Relaxed structures from a DFT study of these cases:
- an O vacancy with added N near the interface of orthorhombic Hf0.5Zr0.5O2(100) on amorphous SiO2
- an O vacancy near the interface of orthorhombic Hf0.5Zr0.5O2(100) on amorphous SiO2

They can include metastable forms and reference structures, such as a clean host or a free molecule. Learned potentials proposed many of the starting structures, and made any amorphous part.

A periodic cell (Hf25NO173Si37Zr25, charge +2, net moment 1 μB), relaxed in r2SCAN:
261
Lattice="11.3069 0 0 0.0483 11.343 0 0 0 25.8547" pbc="T T T"
O 9.659 7.982 0.008
O 6.719 1.048 0.143
O 2.855 5.978 0.182
O 4.93 7.624 0.23
O 9.286 1.869 0.287
O 0.299 6.747 0.342
O 7.241 8.817 0.259
O 2.422 10.887 0.344
O 4.847 4.079 0.412
Zr 2.417 1.813 0.914
Zr 9.088 4.105 0.932
Hf 1.066 4.921 0.866
Hf 3.534 9.266 1.019
Zr 11.274 8.602 1.168
Zr 4.634 5.81 1.29
Zr 6.815 10.677 1.255
Hf 10.461 0.591 1.409
Hf 5.908 2.752 1.353
Hf 8.216 7.389 1.405
O 8.787 10.714 1.738
O 4.241 1.567 1.77
O 10.896 3.684 1.818
O 6.579 6.18 1.867
O 1.838 8.437 1.88
O 7.681 3.314 2.431
O 2.022 3.414 2.409
O 5.314 10.091 2.418
O 0.922 1.086 2.453
O 8.882 5.602 2.595
O 9.902 7.923 2.562
O 6.486 1.017 2.74
O 3.234 5.594 2.7
O 4.144 7.932 2.665
O 11.033 10.225 2.686
O 5.282 4 3.017
O 0.701 6.12 2.971
O 7.469 8.657 2.989
O 9.781 1.601 3.108
O 2.993 10.73 3.058
Zr 4.589 0.506 3.609
Zr 0.255 2.848 3.589
Zr 7.041 5.109 3.644
Zr 2.396 7.325 3.602
Zr 9.253 9.693 3.708
Hf 7.948 1.804 4.006
Hf 3.412 4.073 4.012
Hf 10.296 6.297 4.003
Hf 5.623 8.592 3.962
Hf 1.242 10.881 3.985
O 3.468 1.976 4.471
O 10.314 4.227 4.52
O 5.806 6.531 4.489
O 1.231 8.793 4.531
O 8.073 11.091 4.542
O 0.496 1.284 5.056
O 7.291 3.546 5.069
O 2.735 5.816 5.146
O 9.552 8.093 5.066
O 5.041 10.34 5.062
O 1.655 3.563 5.228
O 8.447 5.828 5.238
O 6.159 1.292 5.331
O 3.92 8.087 5.293
O 10.692 10.384 5.298
O 4.668 4.249 5.724
O 0.151 6.522 5.748
O 6.934 8.813 5.709
O 9.157 2.001 5.782
O 2.441 11.074 5.761
Zr 2.284 1.804 6.274
Zr 9.106 4.079 6.279
Zr 4.556 6.346 6.277
Zr 0.05 8.628 6.271
Zr 6.839 10.887 6.283
Hf 10.355 0.623 6.628
Hf 5.857 2.879 6.638
Hf 1.357 5.144 6.649
Hf 8.103 7.424 6.586
Hf 3.628 9.677 6.629
O 6.414 6.234 7.143
O 4.123 1.733 7.202
O 10.939 3.97 7.188
O 1.891 8.578 7.197
O 8.664 10.834 7.198
O 0.813 1.133 7.669
O 7.617 3.435 7.73
O 3.128 5.667 7.717
O 9.854 7.964 7.665
O 5.378 10.25 7.728
O 1.99 3.398 7.921
O 8.786 5.688 7.868
O 4.267 7.976 7.906
O 11.013 10.21 7.893
O 6.513 1.165 7.969
O 5.245 3.973 8.422
O 0.73 6.287 8.376
O 7.469 8.568 8.373
O 3.03 10.799 8.436
O 9.747 1.756 8.473
Zr 4.711 0.66 8.938
Zr 0.182 2.904 8.932
Zr 6.949 5.217 8.893
Zr 2.465 7.462 8.903
Zr 9.174 9.722 8.901
Hf 10.198 6.449 9.198
Hf 1.183 10.841 9.194
Hf 7.903 1.924 9.319
Hf 3.425 4.062 9.312
Hf 5.649 8.733 9.317
O 5.765 6.667 9.778
O 1.202 8.796 9.825
O 3.469 1.965 9.935
O 10.359 4.387 9.868
O 8.149 11.242 9.961
O 0.488 1.237 10.238
O 2.723 5.821 10.256
O 9.567 8.138 10.258
O 7.326 3.692 10.422
O 8.389 5.943 10.421
O 5.04 10.498 10.419
O 10.645 10.38 10.46
O 6.122 1.502 10.596
O 1.608 3.538 10.602
O 3.793 8.244 10.559
O 4.653 4.272 11.05
O 6.943 8.964 11.017
O 0.077 6.658 11.103
O 2.152 10.928 11.148
O 9.086 2.122 11.234
Zr 4.463 6.42 11.419
Zr 2.229 1.623 11.519
Zr 9.073 4.254 11.507
Zr 0.077 8.726 11.576
Zr 6.749 11.052 11.59
Hf 10.242 0.555 11.693
Hf 1.234 5.246 11.814
Hf 8.117 7.504 11.792
Hf 5.981 3.108 12.113
Hf 3.55 9.832 12.26
O 6.28 6.238 12.413
O 10.916 3.938 12.472
O 8.544 10.89 12.686
O 3.654 0.889 12.828
O 0.405 1.509 12.76
O 2.943 5.954 12.802
O 9.673 8.408 12.788
O 8.877 5.8 12.971
N 4.401 7.961 12.985
O 1.59 8.705 12.953
O 6.228 1.306 13.105
O 5.388 10.413 13.14
O 10.884 10.458 13.123
O 2.002 3.325 13.236
O 7.644 3.739 13.254
Si 0.383 2.954 13.481
O 4.615 3.431 13.59
O 7.373 8.14 13.621
Si 9.439 9.829 13.582
Si 4.951 0.539 13.806
O 0.76 5.762 13.775
Si 6.325 6.993 13.895
Si 8.119 5.019 14.211
O 4.849 7.664 14.236
O 3.106 10.087 14.239
Si 2.22 6.122 14.314
Si 3.244 3.547 14.397
Si 1.994 8.996 14.593
O 11.154 2.896 14.942
O 6.833 5.809 14.864
O 2.947 4.94 15.147
O 2.403 7.503 15.08
O 9.015 9.724 15.105
O 4.886 0.793 15.402
O 2.89 2.354 15.43
O 9.12 4.881 15.453
O 1.051 9.439 15.825
O 0.236 0.459 15.92
Si 11.025 1.933 16.238
O 9.569 7.407 16.284
Si 4.129 1.892 16.373
O 4.987 3.275 16.539
Si 9.092 8.946 16.542
O 9.453 1.803 16.561
Si 9.539 5.839 16.721
Si 0.354 10.478 16.857
O 7.441 3.236 17.284
O 10.923 5.194 17.264
O 7.672 9.029 17.347
O 10.252 9.787 17.303
O 0.518 2.69 17.41
Si 5.979 3.705 17.755
O 3.687 1.415 17.852
Si 8.643 2.344 17.852
O 8.546 5.707 17.961
Si 11.101 3.891 18.234
O 6.027 5.272 18.181
O 1.019 10.979 18.261
O 8.04 1.099 18.67
O 9.675 3.259 18.716
Si 7.073 8.926 18.886
O 5.546 2.798 19.017
Si 7.332 5.88 18.987
O 5.464 9.047 19.188
Si 4.268 1.861 19.328
O 7.363 7.429 19.397
O 0.719 4.255 19.47
O 1.309 6.861 19.722
O 10.135 0.023 19.769
O 7.86 10.041 19.753
Si 0.395 10.86 19.78
Si 8.54 0.134 19.869
O 4.745 0.533 20.085
O 0.462 9.29 20.079
O 3.303 2.655 20.376
O 7.505 5.044 20.354
Si 1.213 5.415 20.445
O 3.057 8.767 20.399
Si 1.536 8.218 20.584
Si 4.67 8.781 20.605
O 1.1 0.331 20.968
O 2.69 5.106 20.984
O 5.132 4.302 21.206
O 8.174 0.84 21.262
Si 3.613 3.88 21.433
O 5.132 7.416 21.352
Si 6.645 4.588 21.648
Si 4.738 0.156 21.667
O 0.204 5.509 21.71
O 5.095 9.925 21.675
O 1.108 7.929 22.127
O 7.325 3.233 22.189
O 3.312 0.42 22.332
Si 1.72 0.601 22.441
Si 7.341 1.635 22.367
O 5.84 1.038 22.451
O 6.538 5.751 22.781
Si 0.459 6.624 22.857
Si 5.465 6.97 22.877
O 1.404 2.083 23.041
O 3.41 3.616 23.025
O 1.239 10.913 23.605
O 4.109 6.598 23.676
O 10.398 6.793 23.693
O 6.158 8.175 23.743
O 8.116 1.385 23.775
O 1.602 6.176 23.897
Si 2.487 2.79 24.066
Si 2.839 6.895 24.666
O 3.27 1.678 24.932
O 2.662 8.431 25.153
Si 5.869 8.643 25.241
Si 1.131 11.088 25.198
Si 7.917 1.887 25.266
Si 10.163 6.436 25.267
O 1.842 3.547 25.417
O 10.65 4.772 25.485
O 7.418 3.388 25.637
O 5.194 10.072 25.627
O 0.579 1.205 25.756
O 8.619 5.892 25.826
O 11.18 10.258 25.849

A periodic cell (Hf25NO173Si37Zr25, charge +2, net moment 1 μB), relaxed in r2SCAN:
261
Lattice="11.3069 0 0 0.0483 11.343 0 0 0 25.8547" pbc="T T T"
O 6.719 1.049 0.127
O 2.844 5.986 0.181
O 4.912 7.641 0.238
O 9.286 1.866 0.277
O 0.288 6.745 0.33
O 7.231 8.818 0.252
O 2.419 10.896 0.344
O 4.847 4.079 0.395
Zr 2.422 1.818 0.905
Zr 9.089 4.101 0.922
Hf 1.06 4.923 0.861
Hf 3.526 9.278 1.035
Zr 11.273 8.602 1.148
Zr 6.816 10.682 1.244
Hf 5.909 2.751 1.336
Zr 4.632 5.809 1.269
Hf 10.462 0.593 1.403
Hf 8.213 7.39 1.39
O 8.787 10.71 1.728
O 4.247 1.563 1.757
O 10.898 3.678 1.808
O 6.575 6.181 1.851
O 1.831 8.43 1.875
O 0.928 1.084 2.444
O 7.683 3.311 2.417
O 2.026 3.412 2.401
O 5.326 10.083 2.414
O 9.905 7.919 2.544
O 8.881 5.601 2.581
O 6.491 1.014 2.722
O 3.244 5.59 2.684
O 4.133 7.942 2.684
O 11.036 10.223 2.675
O 5.287 3.992 3.002
O 0.704 6.11 2.952
O 7.475 8.645 2.988
O 3 10.72 3.03
O 9.784 1.6 3.098
Zr 4.6 0.496 3.597
Zr 0.261 2.844 3.578
Zr 7.042 5.109 3.628
Zr 2.39 7.313 3.592
Zr 9.254 9.692 3.693
Hf 7.949 1.805 3.991
Hf 3.421 4.066 3.992
Hf 10.295 6.296 3.984
Hf 5.63 8.586 3.965
Hf 1.25 10.878 3.967
O 3.473 1.967 4.45
O 10.319 4.23 4.502
O 5.808 6.521 4.478
O 1.247 8.79 4.518
O 8.084 11.093 4.528
O 0.502 1.277 5.037
O 9.564 8.09 5.05
O 5.044 10.334 5.048
O 7.299 3.549 5.053
O 2.743 5.809 5.124
O 1.665 3.555 5.209
O 8.45 5.835 5.223
O 6.165 1.291 5.305
O 3.951 8.073 5.336
O 10.703 10.378 5.281
O 4.679 4.245 5.709
O 0.161 6.52 5.729
O 6.952 8.815 5.702
O 2.451 11.065 5.745
O 9.158 2.005 5.766
Zr 0.059 8.626 6.249
Zr 2.303 1.792 6.253
Zr 9.116 4.088 6.26
Zr 4.566 6.32 6.274
Zr 6.845 10.887 6.276
Hf 10.349 0.621 6.597
Hf 5.875 2.868 6.62
Hf 1.367 5.136 6.618
Hf 8.123 7.435 6.575
Hf 3.632 9.672 6.641
O 6.419 6.268 7.138
O 4.138 1.741 7.178
O 10.954 3.966 7.156
O 1.886 8.566 7.181
O 8.672 10.819 7.185
O 0.812 1.13 7.638
O 7.639 3.44 7.709
O 3.135 5.651 7.69
O 9.87 7.975 7.653
O 5.389 10.228 7.694
O 8.804 5.701 7.842
O 6.525 1.165 7.936
O 2.006 3.387 7.889
O 11.009 10.213 7.881
O 4.217 8.008 8.01
O 5.278 3.976 8.409
O 0.75 6.28 8.364
O 7.491 8.547 8.403
O 3.026 10.822 8.424
O 9.774 1.745 8.451
Zr 4.727 0.634 8.928
Zr 0.2 2.906 8.905
Zr 6.97 5.24 8.877
Zr 2.418 7.459 8.912
Zr 9.207 9.738 8.93
Hf 1.151 10.87 9.144
Hf 10.203 6.487 9.179
Hf 7.93 1.928 9.28
Hf 3.45 4.048 9.251
Hf 5.687 8.694 9.339
O 10.407 4.421 9.822
O 5.706 6.597 9.774
O 1.245 8.818 9.806
O 3.503 1.962 9.918
O 8.131 11.232 9.909
O 0.578 1.279 10.231
O 2.781 5.816 10.237
O 9.617 8.175 10.256
O 5.157 10.482 10.329
O 7.359 3.716 10.376
O 8.443 5.975 10.389
O 1.662 3.571 10.53
O 10.705 10.459 10.519
O 6.162 1.514 10.555
O 3.965 8.164 10.877
O 4.626 4.213 11.079
O 0.102 6.683 11.096
O 6.965 8.948 11.052
O 2.213 10.97 11.076
O 9.106 2.138 11.176
Zr 9.11 4.277 11.477
Zr 4.487 6.275 11.502
Zr 6.809 11.052 11.532
Zr 2.311 1.714 11.58
Hf 1.221 5.227 11.676
Zr 0.143 8.761 11.701
Hf 10.373 0.682 11.759
Hf 8.182 7.522 11.805
N 2.053 9.934 11.927
Hf 6.087 3.075 12.039
O 6.413 6.155 12.237
O 10.952 3.942 12.323
O 0.524 1.72 12.739
Hf 3.945 9.264 12.726
O 8.564 11.027 12.678
O 2.685 6.142 12.778
O 9.605 8.593 12.758
O 3.67 0.902 12.921
O 6.295 1.282 13.036
O 8.926 5.831 12.976
O 2.231 3.286 13.149
O 7.719 3.743 13.204
O 10.889 10.635 13.232
O 5.472 10.411 13.268
O 4.698 7.439 13.448
Si 0.523 3.269 13.546
O 0.852 8.256 13.522
O 4.824 3.34 13.585
O 7.29 8.102 13.606
Si 9.438 9.981 13.603
Si 6.225 6.949 13.71
Si 5.015 0.599 13.795
O 0.837 5.057 13.945
Si 8.079 5.056 14.17
Si 3.435 3.45 14.335
Si 2.188 5.888 14.367
O 3.013 9.422 14.41
O 6.694 5.772 14.719
O 11.122 2.824 14.879
Si 1.689 8.611 14.87
O 3.264 4.891 15.01
O 8.946 9.774 15.101
O 4.958 0.782 15.406
O 2.97 2.333 15.409
O 2.105 7.114 15.367
O 9.016 4.964 15.463
O 0.283 0.405 15.949
Si 11.052 1.895 16.189
O 1.037 9.309 16.158
O 9.532 7.466 16.311
Si 4.185 1.868 16.386
O 9.484 1.758 16.542
O 5.036 3.251 16.549
Si 9.017 9.004 16.544
Si 9.507 5.889 16.728
Si 0.291 10.482 16.97
O 10.903 5.204 17.193
O 0.545 2.712 17.332
O 7.485 3.237 17.276
O 7.585 9.05 17.333
O 10.127 9.878 17.344
Si 8.68 2.322 17.825
Si 6.024 3.694 17.76
O 3.731 1.394 17.859
O 8.579 5.738 18.016
Si 11.117 3.902 18.163
O 6.057 5.262 18.177
O 0.921 11.049 18.356
O 8.053 1.088 18.638
O 9.715 3.242 18.678
Si 7.005 8.94 18.877
O 5.585 2.794 19.025
Si 7.333 5.895 19.006
O 5.4 9.062 19.19
Si 4.299 1.866 19.336
O 0.729 4.294 19.398
O 7.308 7.447 19.393
O 1.291 6.891 19.718
O 7.786 10.052 19.748
O 10.059 0.007 19.899
Si 8.469 0.139 19.877
Si 0.322 10.88 19.867
O 4.774 0.553 20.118
O 0.419 9.306 20.131
O 3.315 2.669 20.358
O 7.505 5.069 20.38
Si 1.2 5.429 20.411
O 3.018 8.803 20.424
Si 1.507 8.235 20.603
Si 4.631 8.803 20.619
O 1.047 0.369 21.015
O 2.672 5.114 20.961
O 8.045 0.876 21.232
O 5.117 4.341 21.186
Si 3.604 3.898 21.415
O 5.095 7.434 21.357
Si 4.721 0.171 21.698
Si 6.622 4.616 21.659
O 0.195 5.5 21.684
O 5.072 9.938 21.694
O 1.095 7.917 22.143
O 7.274 3.259 22.224
O 3.283 0.437 22.327
Si 7.284 1.66 22.387
Si 1.698 0.624 22.467
O 5.79 1.058 22.524
O 6.509 5.777 22.792
Si 0.445 6.6 22.847
Si 5.435 6.992 22.88
O 3.405 3.628 23.007
O 1.39 2.105 23.066
O 1.229 10.918 23.615
O 4.083 6.616 23.682
O 10.38 6.768 23.677
O 6.132 8.195 23.742
O 8.116 1.394 23.759
O 1.584 6.161 23.898
Si 2.494 2.808 24.066
Si 2.81 6.906 24.667
O 3.28 1.692 24.925
O 2.631 8.44 25.16
Si 5.85 8.656 25.243
Si 1.126 11.094 25.203
Si 7.92 1.887 25.254
Si 10.154 6.43 25.255
O 1.852 3.556 25.42
O 10.647 4.767 25.478
O 7.419 3.387 25.626
O 5.182 10.086 25.631
O 0.579 1.214 25.756
O 8.614 5.888 25.818
O 9.653 7.982 25.844
O 11.17 10.267 25.846

A periodic cell (Hf25NO173Si37Zr25, charge +1), relaxed in r2SCAN:
261
Lattice="11.3069 0 0 0.0483 11.343 0 0 0 25.8547" pbc="T T T"
O 11.184 10.257 -0.002
O 6.732 1.043 0.146
O 2.862 5.977 0.182
O 4.934 7.628 0.229
O 7.252 8.815 0.244
O 9.3 1.87 0.289
O 0.315 6.747 0.324
O 2.435 10.888 0.346
O 4.861 4.079 0.406
Zr 2.426 1.818 0.921
Zr 9.101 4.101 0.937
Hf 1.075 4.929 0.894
Hf 3.544 9.267 1.031
Zr 11.288 8.596 1.161
Zr 4.645 5.809 1.287
Zr 6.827 10.669 1.259
Hf 10.471 0.593 1.416
Hf 5.915 2.749 1.355
Hf 8.227 7.385 1.393
O 8.799 10.717 1.73
O 4.252 1.565 1.765
O 10.909 3.671 1.818
O 6.592 6.178 1.857
O 1.851 8.424 1.868
O 0.938 1.08 2.45
O 7.693 3.306 2.429
O 2.033 3.405 2.416
O 5.32 10.079 2.407
O 9.914 7.915 2.544
O 8.894 5.596 2.582
O 6.492 1.009 2.742
O 3.243 5.58 2.688
O 4.153 7.922 2.663
O 11.043 10.222 2.676
O 0.712 6.102 2.94
O 5.296 3.998 3.009
O 7.482 8.665 2.965
O 3.005 10.719 3.039
O 9.792 1.596 3.109
Zr 4.598 0.496 3.612
Zr 0.266 2.84 3.6
Zr 7.056 5.105 3.644
Zr 2.412 7.316 3.604
Zr 9.269 9.69 3.701
Hf 7.956 1.804 4.012
Hf 3.432 4.064 4.014
Hf 10.315 6.284 3.995
Hf 5.642 8.588 3.961
Hf 1.254 10.877 3.98
O 3.493 1.97 4.466
O 10.332 4.223 4.514
O 5.825 6.527 4.476
O 1.236 8.787 4.493
O 8.097 11.091 4.531
O 0.508 1.277 5.045
O 9.571 8.082 5.038
O 5.06 10.334 5.048
O 7.301 3.548 5.066
O 2.749 5.804 5.127
O 1.678 3.544 5.228
O 8.468 5.82 5.223
O 6.187 1.291 5.338
O 3.943 8.079 5.283
O 10.706 10.381 5.287
O 4.69 4.248 5.72
O 0.177 6.513 5.721
O 6.966 8.813 5.682
O 2.459 11.07 5.74
O 9.161 2.003 5.778
Zr 2.3 1.791 6.291
Zr 9.112 4.076 6.296
Zr 4.566 6.34 6.28
Zr 0.062 8.627 6.256
Zr 6.879 10.889 6.286
Hf 10.367 0.627 6.632
Hf 1.366 5.117 6.638
Hf 8.141 7.419 6.564
Hf 3.647 9.676 6.624
Hf 5.873 2.876 6.654
O 6.417 6.269 7.139
O 1.907 8.555 7.124
O 4.146 1.731 7.203
O 10.951 3.961 7.174
O 8.687 10.83 7.21
O 0.827 1.135 7.644
O 9.892 7.958 7.629
O 7.619 3.454 7.733
O 3.136 5.658 7.691
O 5.411 10.248 7.692
O 8.773 5.698 7.848
O 2.005 3.395 7.938
O 4.245 8.007 7.912
O 11.029 10.236 7.882
O 6.542 1.163 7.982
O 0.738 6.239 8.35
O 7.528 8.577 8.319
O 5.247 3.982 8.425
O 3.052 10.81 8.409
O 9.765 1.769 8.457
Zr 4.732 0.65 8.947
Zr 6.907 5.257 8.927
Zr 2.424 7.428 8.851
Zr 9.269 9.727 8.942
Zr 0.2 2.889 8.954
Hf 10.203 6.413 9.177
Hf 5.77 8.714 9.224
Hf 1.209 10.811 9.209
Hf 7.934 1.959 9.339
Hf 3.441 4.064 9.352
O 5.649 6.71 9.727
O 1.149 8.776 9.652
O 10.324 4.35 9.844
O 3.509 1.967 9.966
O 8.302 11.298 10.01
O 0.538 1.207 10.196
O 9.626 8.11 10.19
O 2.735 5.811 10.26
O 7.316 3.713 10.413
O 8.403 5.956 10.386
O 5.086 10.44 10.368
O 10.737 10.316 10.525
O 6.147 1.477 10.572
O 1.623 3.533 10.639
O 3.592 8.29 10.559
O 7.042 9.005 10.887
O 4.66 4.331 11.067
O 0.041 6.564 11.108
O 2.224 10.876 11.165
O 9.092 2.184 11.259
Zr 2.236 1.579 11.545
Zr 9.071 4.292 11.526
Zr 4.348 6.507 11.546
Zr 0.308 8.577 11.617
Zr 6.777 11.039 11.571
Hf 10.18 0.51 11.685
Hf 8.217 7.563 11.743
N 2.578 8.037 11.744
Hf 1.303 5.242 11.873
Hf 5.95 3.129 12.093
O 6.36 6.398 12.166
Hf 3.644 9.79 12.279
O 10.917 3.997 12.5
O 0.389 1.555 12.635
O 9.719 8.545 12.693
O 8.49 10.897 12.687
O 3.679 0.863 12.862
O 3.104 5.648 12.941
O 8.85 5.893 12.973
O 6.277 1.338 13.082
O 7.498 3.902 13.216
O 4.71 7.855 13.215
O 5.454 10.434 13.171
O 1.985 3.251 13.289
O 10.787 10.732 13.284
Si 0.351 2.935 13.456
O 7.367 8.324 13.486
O 0.841 8.466 13.544
O 4.599 3.339 13.611
Si 6.174 7.29 13.576
Si 9.444 9.88 13.598
Si 5.019 0.574 13.791
O 0.872 5.717 13.825
Si 7.89 5.233 14.143
O 2.891 9.9 14.081
Si 3.234 3.468 14.43
Si 2.339 6.018 14.396
O 6.578 6.1 14.641
Si 1.876 8.829 14.729
O 11.063 2.772 14.892
O 2.614 7.414 15.113
O 8.998 9.703 15.119
O 2.943 4.806 15.285
O 4.939 0.742 15.402
O 2.909 2.249 15.453
O 8.786 5 15.456
O 0.318 0.368 15.953
Si 11.036 1.828 16.209
O 1.288 9.34 16.155
O 9.536 7.41 16.327
Si 4.166 1.823 16.379
O 5.017 3.211 16.549
O 9.474 1.662 16.582
Si 9.094 8.961 16.559
Si 9.438 5.835 16.699
Si 0.42 10.431 16.956
O 10.827 5.09 17.089
O 0.521 2.658 17.346
O 7.471 3.17 17.281
O 10.278 9.77 17.323
O 7.68 9.06 17.387
Si 8.659 2.257 17.843
Si 6.013 3.652 17.751
O 3.747 1.346 17.869
Si 11.074 3.86 18.136
O 8.596 5.692 18.05
O 6.065 5.224 18.162
O 0.997 11.024 18.361
O 8.021 1.04 18.677
O 9.692 3.186 18.689
Si 7.056 8.919 18.905
O 5.575 2.778 19.036
Si 7.329 5.856 19.007
O 5.446 9.063 19.206
Si 4.301 1.833 19.338
O 0.676 4.32 19.356
O 7.309 7.409 19.396
O 1.295 6.888 19.708
O 7.836 10.003 19.819
O 10.092 0.005 19.851
Si 8.499 0.106 19.906
Si 0.358 10.874 19.855
O 4.789 0.531 20.133
O 0.438 9.303 20.148
O 3.31 2.631 20.363
O 7.49 5.033 20.384
Si 1.185 5.421 20.386
O 3.043 8.779 20.408
Si 1.527 8.224 20.599
Si 4.655 8.787 20.618
O 2.657 5.075 20.919
O 1.058 0.364 21.022
O 5.103 4.319 21.198
O 8.107 0.845 21.271
Si 3.588 3.872 21.409
O 5.115 7.415 21.355
Si 4.731 0.149 21.711
Si 6.612 4.584 21.664
O 0.201 5.494 21.675
O 5.067 9.914 21.712
O 1.123 7.899 22.139
O 7.268 3.226 22.223
O 3.295 0.434 22.34
Si 7.308 1.63 22.403
Si 1.707 0.616 22.477
O 5.819 1.015 22.533
O 6.514 5.749 22.794
Si 0.466 6.585 22.846
Si 5.45 6.973 22.881
O 3.382 3.626 23.005
O 1.388 2.093 23.078
O 1.24 10.907 23.622
O 4.097 6.601 23.676
O 10.403 6.756 23.679
O 6.153 8.176 23.739
O 8.131 1.387 23.782
O 1.605 6.143 23.891
Si 2.488 2.805 24.08
Si 2.827 6.892 24.668
O 3.283 1.692 24.931
O 2.655 8.429 25.149
Si 5.871 8.646 25.239
Si 1.138 11.086 25.213
Si 7.929 1.885 25.276
Si 10.175 6.425 25.261
O 1.855 3.553 25.437
O 10.664 4.767 25.497
O 7.428 3.385 25.64
O 5.2 10.075 25.623
O 0.59 1.206 25.761
O 8.629 5.884 25.816
O 9.672 7.975 25.846
